Relaxed surfaces of Sr5Pt2CuSb4AgCl2 (P2/m)

Miller indices refer to the conventional cell with roughly a = 7.9 Å, b = 4.5 Å, c = 22.8 Å, beta = 96.6°. A slab's termination, or an adsorbate's site, needn't be the most stable one. Unless it was free, the lattice is the bulk crystal's, which may come from another functional.

A (11-2) slab (10 Ag, 20 Cl, 10 Cu, 20 Pt, 40 Sb and 50 Sr atoms), relaxed in r2SCAN+rVV10 with the first 42 atoms held:
150
Lattice="9.1175 0 0 2.3369 23.6512 0 0 0 36.7569" pbc="T T F"
Sr 9.225 13.081 15.837
Sr 9.282 22.62 15.834
Sr 4.751 13.053 15.895
Sr 4.745 22.583 15.858
Sb 0.17 1.449 16.513
Sb 4.644 1.465 16.458
Sb 2.377 6.148 16.472
Sb 7.021 6.133 16.527
Sr 4.72 8.628 17.15
Sr 9.257 8.666 17.126
Sr 4.777 18.168 17.147
Sr 9.251 18.196 17.089
Cu 2.419 1.828 17.739
Pt 6.962 1.814 17.734
Sb 6.969 11.239 17.735
Ag 2.475 20.841 17.719
Pt 7.014 20.84 17.708
Sb 2.5 11.264 17.781
Cl 4.719 15.048 18.011
Cl 9.328 14.913 18.079
Sr 4.712 4.341 18.378
Sr 9.271 4.341 18.378
Cl 7.042 17.287 18.746
Cl 2.433 17.421 18.678
Pt 2.462 6.869 19.023
Cu 7.005 6.854 19.018
Pt 4.747 11.494 19.049
Ag 9.286 11.493 19.038
Sb 4.792 21.095 19.022
Sb 9.261 21.07 18.976
Sr 0.167 0.017 19.631
Sr 4.704 0.054 19.607
Sr 6.984 14.166 19.61
Sr 2.51 14.139 19.668
Sb 2.403 2.55 20.23
Sb 9.254 7.234 20.244
Sb 7.047 2.535 20.285
Sb 4.78 7.218 20.299
Sr 2.479 9.714 20.923
Sr 7.016 9.751 20.899
Sr 2.536 19.253 20.92
Sr 7.01 19.281 20.862
Cu 4.594 3.783 8.295
Sb 2.298 3.996 9.144
Sb 6.925 3.976 9.071
Sr 4.686 6.52 9.735
Sr 9.166 6.447 9.775
Sr 4.496 16.731 9.813
Sb 4.892 19.953 9.825
Sb 2.303 8.948 10.132
Sb 7.028 9.001 10.144
Sr 9.23 15.869 10.058
Ag 7.268 18.838 10.182
Cl 4.72 12.706 10.258
Cl 9.136 13.063 10.28
Sr 4.655 2.23 10.947
Sr 9.157 2.29 11.006
Cl 2.586 15.129 11.136
Cl 6.648 15.487 11.095
Pt 2.952 18.805 11.066
Pt 4.865 22.089 11.238
Pt 9.229 9.316 11.434
Ag 4.66 9.413 11.351
Cu 2.359 4.717 11.564
Pt 6.962 4.716 11.589
Sb 9.519 18.704 11.578
Sr 2.382 11.97 11.753
Sr 6.945 11.926 11.869
Sr 7.42 21.44 12.275
Sr 2.203 21.619 12.348
Sb 6.865 0.479 12.75
Sb 2.419 0.503 12.771
Sb 4.626 5.054 12.789
Sb 9.274 5.076 12.904
Ag 4.702 19.792 13.204
Sr 2.402 7.63 13.34
Sr 6.955 7.584 13.374
Sr 2.425 16.957 13.527
Sr 7.121 17.13 13.479
Sb 4.757 10.179 13.942
Sb 9.187 10.156 13.897
Pt 0.088 0.752 13.976
Cu 4.654 0.762 14.014
Cl 7.005 13.901 14.079
Pt 9.259 19.644 14.058
Cl 2.446 13.798 14.186
Sr 2.399 3.271 14.666
Sr 6.954 3.279 14.682
Cl 4.802 16.273 14.92
Cl 9.264 16.126 15.064
Ag 2.415 10.462 15.217
Sb 2.531 19.911 15.168
Sb 6.899 19.979 15.202
Pt 4.701 5.805 15.297
Cu 9.241 5.815 15.326
Pt 6.986 10.451 15.261
Cu 9.301 2.868 21.431
Pt 4.723 2.878 21.459
Pt 4.775 21.884 21.496
Ag 9.346 21.872 21.54
Sb 4.862 12.355 21.555
Sb 9.23 12.423 21.589
Cl 2.497 16.208 21.692
Cl 6.959 16.061 21.837
Sr 2.47 5.404 22.075
Sr 7.025 5.412 22.091
Cl 9.315 18.536 22.571
Cu 4.77 7.921 22.742
Pt 2.502 12.69 22.699
Cl 4.756 18.433 22.678
Pt 9.336 7.931 22.781
Sb 7.004 22.155 22.815
Sb 2.574 22.178 22.859
Sr 9.336 15.377 23.229
Sr 4.64 15.204 23.278
Sr 2.469 1.099 23.383
Sr 7.022 1.053 23.417
Ag 7.059 12.542 23.553
Sb 9.267 3.607 23.853
Sb 4.798 3.629 23.968
Sb 2.559 8.203 24.007
Sb 7.005 8.18 23.986
Sr 9.558 10.715 24.409
Sr 4.341 10.894 24.481
Sr 4.816 20.408 24.888
Sr 9.379 20.364 25.004
Pt 2.463 3.967 25.168
Cu 7.065 3.966 25.193
Sb 2.242 13.63 25.179
Pt 2.532 23.018 25.322
Ag 7.101 22.921 25.406
Pt 6.896 10.245 25.519
Cl 9.175 17.205 25.621
Pt 8.809 13.529 25.691
Cl 5.113 16.847 25.662
Sr 9.385 6.393 25.751
Sr 4.769 6.453 25.81
Cl 2.625 19.272 26.477
Cl 7.041 19.628 26.499
Ag 4.493 13.496 26.575
Sb 4.733 23.333 26.613
Sb 9.458 23.386 26.625
Sr 2.531 16.465 26.699
Sb 6.869 12.381 26.932
Sr 7.265 15.603 26.944
Sr 0.258 2.236 26.981
Sr 4.738 2.163 27.022
Sb 7.126 4.687 27.613
Sb 2.5 4.707 27.686
Cu 4.83 4.9 28.462

A (210) slab (8 Ag, 16 Cl, 8 Cu, 16 Pt, 32 Sb and 40 Sr atoms), relaxed in r2SCAN+rVV10 with the first 63 atoms held:
120
Lattice="12.0178 0 0 -1.7438 22.8163 0 0 0 30.4282" pbc="T T F"
Sr 0 0 12.247
Ag 7.712 16.107 12.167
Ag 2.562 6.709 12.328
Sr -0.01 4.486 12.628
Sb 5.093 15.942 12.594
Sb 7.737 20.515 12.581
Cl 2.594 10.244 12.674
Cu 9.449 2.186 12.938
Sr 2.536 13.665 12.907
Sr -0.035 9.07 13.002
Pt 5.122 20.489 13.025
Sb 9.421 6.741 13.305
Cl 0.009 12.291 13.335
Sr 2.559 18.244 13.334
Sb 6.911 2.135 13.468
Pt -0.012 15.981 13.634
Sr 2.565 22.686 13.731
Pt 6.885 6.575 13.828
Sb -0.037 20.422 13.994
Sr 4.315 4.312 14.127
Cl 6.864 10.266 14.127
Sb 9.47 15.816 14.156
Pt 1.752 2.068 14.436
Sr 6.908 13.486 14.46
Cu 9.442 20.37 14.523
Sr 4.338 8.891 14.555
Cl 4.28 12.312 14.788
Sr 6.884 18.07 14.833
Sb 11.155 2.042 14.88
Sb 1.78 6.614 14.867
Ag 4.312 15.847 15.133
Sr 6.874 22.556 15.214
Ag 11.179 6.449 15.295
Sb 4.336 20.255 15.548
Sr 8.607 4.226 15.595
Cl 11.211 9.984 15.641
Sb 1.693 15.682 15.561
Cu 6.049 1.926 15.905
Sr -0.865 13.405 15.874
Sr 8.583 8.81 15.969
Pt 1.721 20.229 15.992
Sb 6.021 6.481 16.272
Cl 8.627 12.031 16.301
Sr -0.842 17.985 16.301
Sb 3.51 1.875 16.435
Pt 8.606 15.721 16.601
Sr -0.836 22.427 16.698
Pt 3.485 6.315 16.794
Sb 8.58 20.162 16.961
Sr 0.914 4.052 17.094
Cl 3.464 10.006 17.094
Sb 6.07 15.556 17.123
Pt 10.369 1.808 17.403
Sr 3.508 13.227 17.426
Sr 0.938 8.631 17.521
Cu 6.042 20.11 17.49
Sb 7.754 1.782 17.847
Sb 10.398 6.354 17.834
Cl 0.88 12.052 17.755
Sr 3.483 17.81 17.8
Ag 0.911 15.587 18.1
Sr 3.473 22.297 18.181
Ag 7.779 6.19 18.262
Sb 3.593 16.447 7.662
Sr 1.731 14.003 8.705
Pt 5.933 16.416 8.672
Cl -0.787 12.899 8.759
Sr 1.691 18.653 9.1
Ag -1.012 16.368 9.376
Sb 8.378 16.045 9.505
Sb -0.709 20.901 9.477
Sr 3.397 0.384 9.689
Sr 5.84 13.928 10.07
Cl 3.447 12.397 10.226
Pt 3.578 16.283 10.31
Cu 0.499 2.345 10.372
Pt 8.884 20.764 10.353
Sb 10.061 2.536 10.502
Sr 5.994 18.6 10.525
Sr 7.803 0.087 10.982
Cl 10.271 10.154 11.002
Sb 3.362 20.734 11.046
Sb 0.989 16.087 11.169
Sr 10.268 13.617 11.341
Sr 7.495 4.509 11.367
Cu 0.792 20.668 11.556
Pt 5.007 2.167 11.735
Sr 7.709 9.158 11.716
Cl 7.592 12.288 11.662
Sb 5.233 6.894 11.781
Sr 10.3 18.367 11.805
Sb 2.46 2.541 11.899
Sr 5.153 3.979 18.452
Sb 1.004 19.934 18.533
Sb 10.258 15.387 18.636
Pt 10.459 20.039 18.643
Sr 7.762 13.159 18.693
Cu 2.691 1.664 18.923
Cl 7.947 9.974 18.867
Sr 7.999 17.775 19.057
Sr 5.165 8.73 19.164
Sb 2.818 6.231 19.311
Sb 0.121 1.553 19.352
Cl 5.232 12.074 19.401
Sr 7.824 22.134 19.435
Pt 0.23 6.129 19.725
Sb 5.429 19.78 19.918
Pt 6.642 1.489 20.094
Cu 2.974 19.885 20.055
Cl -0.008 9.966 20.299
Sr 9.278 3.189 20.427
Pt 9.528 5.975 20.367
Sr 9.558 8.692 20.83
Sb 6.967 6.189 20.923
Sb 4.233 1.535 21.043
Sr 1.728 3.712 21.214
Ag 5.762 3.815 21.458
Sr 1.709 8.197 21.645
Cl 4.157 9.463 21.733
Sb 11.335 5.878 22.225
